Relaxed crystal structures

KHC5O4S2 (P21/c), relaxed in r2SCAN:
{"group": "P2_1/c", "cell": {"a": 8.854, "b": 4.011, "c": 23.804, "beta": 108.18}, "sites": [["K", "4e", 0.0849, 0.0598, 0.1847], ["H", "4e", 0.4619, 0.7147, 0.7961], ["C", "4e", 0.2628, 0.5167, 0.8204], ["C", "4e", 0.3494, 0.0025, 0.6482], ["C", "4e", 0.3877, 0.1226, 0.373], ["C", "4e", 0.4518, 0.629, 0.1143], ["C", "4e", 0.4933, 0.0748, 0.9739], ["O", "4e", 0.1222, 0.0611, 0.3146], ["O", "4e", 0.2072, 0.5713, 0.1317], ["O", "4e", 0.3038, 0.7041, 0.7846], ["O", "4e", 0.4103, 0.1961, 0.6934], ["S", "4e", 0.309, 0.1882, 0.9234], ["S", "4e", 0.3418, 0.6725, 0.5492]]}

KHS2O7 (P21/c), relaxed in r2SCAN:
{"group": "P2_1/c", "cell": {"a": 7.229, "b": 10.523, "c": 8.332, "beta": 107.99}, "sites": [["K", "4e", 0.158, 0.2041, 0.0375], ["H", "4e", 0.3971, 0.554, 0.2144], ["S", "4e", 0.1716, 0.5571, 0.8868], ["S", "4e", 0.4076, 0.5986, 0.6696], ["O", "4e", 0.0083, 0.6286, 0.7845], ["O", "4e", 0.1789, 0.0753, 0.3466], ["O", "4e", 0.2286, 0.5989, 0.5349], ["O", "4e", 0.2211, 0.5871, 0.0652], ["O", "4e", 0.3685, 0.6226, 0.8453], ["O", "4e", 0.4415, 0.1868, 0.8276], ["O", "4e", 0.4831, 0.0394, 0.1834]]}

K2B4O5(OH)4·H2O (P-1), relaxed in r2SCAN:
{"group": "P-1", "cell": {"a": 7.136, "b": 7.817, "c": 8.952, "alpha": 68.41, "beta": 87.21, "gamma": 74.48}, "sites": [["K", "2i", 0.0923, 0.1206, 0.2012], ["K", "2i", 0.2058, 0.5947, 0.1979], ["H", "2i", 0.0989, 0.7661, 0.505], ["H", "2i", 0.3502, 0.6601, 0.8337], ["H", "2i", 0.3676, 0.9196, 0.0624], ["H", "2i", 0.3662, 0.6426, 0.5208], ["H", "2i", 0.4415, 0.2219, 0.3579], ["H", "2i", 0.4933, 0.1082, 0.2395], ["B", "2i", 0.1528, 0.2332, 0.5693], ["B", "2i", 0.2616, 0.1152, 0.8528], ["B", "2i", 0.2917, 0.4335, 0.8254], ["B", "2i", 0.4625, 0.2655, 0.6496], ["O", "2i", 0.0202, 0.2624, 0.4482], ["O", "2i", 0.1171, 0.1437, 0.7257], ["O", "2i", 0.2047, 0.2902, 0.8969], ["O", "2i", 0.2561, 0.9469, 0.9896], ["O", "2i", 0.2586, 0.582, 0.8804], ["O", "2i", 0.3137, 0.2974, 0.5229], ["O", "2i", 0.3475, 0.7518, 0.4183], ["O", "2i", 0.4123, 0.4344, 0.7007], ["O", "2i", 0.4577, 0.0978, 0.7891], ["O", "2i", 0.4556, 0.2373, 0.2453]]}

K4(CO3)2·3H2O (C2/c), relaxed in r2SCAN:
{"group": "C2/c", "cell": {"a": 11.881, "b": 13.639, "c": 7.094, "beta": 120.65}, "sites": [["K", "4e", 0, 0.1157, 0.25], ["K", "4e", 0, 0.8145, 0.25], ["K", "8f", 0.1446, 0.3512, 0.5419], ["H", "8f", 0.0687, 0.4514, 0.8466], ["H", "8f", 0.176, 0.0268, 0.6284], ["H", "8f", 0.2111, 0.0717, 0.0477], ["C", "8f", 0.1924, 0.3262, 0.1514], ["O", "4e", 0, 0.502, 0.25], ["O", "8f", 0.105, 0.2721, 0.1527], ["O", "8f", 0.1477, 0.0413, 0.0818], ["O", "8f", 0.1777, 0.3577, 0.9675], ["O", "8f", 0.203, 0.1507, 0.6658]]}

K4(CO3)2·3H2O (C2/c), relaxed in r2SCANh:
{"group": "C2/c", "cell": {"a": 11.864, "b": 13.631, "c": 7.081, "beta": 120.64}, "sites": [["K", "4e", 0, 0.1159, 0.25], ["K", "4e", 0, 0.8142, 0.25], ["K", "8f", 0.1444, 0.351, 0.5418], ["H", "8f", 0.0686, 0.4516, 0.8466], ["H", "8f", 0.176, 0.0265, 0.6283], ["H", "8f", 0.211, 0.0718, 0.0477], ["C", "8f", 0.1924, 0.3262, 0.1514], ["O", "4e", 0, 0.502, 0.25], ["O", "8f", 0.1052, 0.2722, 0.1528], ["O", "8f", 0.1478, 0.0414, 0.0816], ["O", "8f", 0.1775, 0.3578, 0.9679], ["O", "8f", 0.2033, 0.1507, 0.6663]]}

K2Cd(SeO4)2·2H2O (P-1), relaxed in r2SCAN:
{"group": "P-1", "cell": {"a": 6.593, "b": 7.529, "c": 11.42, "alpha": 72.03, "beta": 74.6, "gamma": 69.99}, "sites": [["K", "2i", 0.1993, 0.2502, 0.0977], ["K", "2i", 0.2677, 0.7337, 0.4228], ["Cd", "2i", 0.2489, 0.0297, 0.7515], ["H", "2i", 0.1758, 0.4271, 0.7099], ["H", "2i", 0.3053, 0.6297, 0.8413], ["H", "2i", 0.3456, 0.6887, 0.6972], ["H", "2i", 0.3641, 0.3357, 0.7918], ["Se", "2i", 0.2614, 0.769, 0.0749], ["Se", "2i", 0.2621, 0.235, 0.4162], ["O", "2i", 0.043, 0.4009, 0.3721], ["O", "2i", 0.1244, 0.8757, 0.1916], ["O", "2i", 0.1221, 0.6501, 0.0463], ["O", "2i", 0.1867, 0.0918, 0.5523], ["O", "2i", 0.2357, 0.7191, 0.7716], ["O", "2i", 0.3082, 0.32, 0.7248], ["O", "2i", 0.316, 0.9432, 0.9512], ["O", "2i", 0.3758, 0.0962, 0.3142], ["O", "2i", 0.4402, 0.3365, 0.426], ["O", "2i", 0.4984, 0.6251, 0.1129]]}

K2AsH (Cmcm), relaxed in r2SCAN:
{"group": "Cmcm", "cell": {"a": 8.14, "b": 7.597, "c": 8.133}, "sites": [["K", "8e", 0.248, 0, 0], ["As", "4c", 0, 0.2553, 0.25], ["H", "4c", 0, 0.0524, 0.25]]}
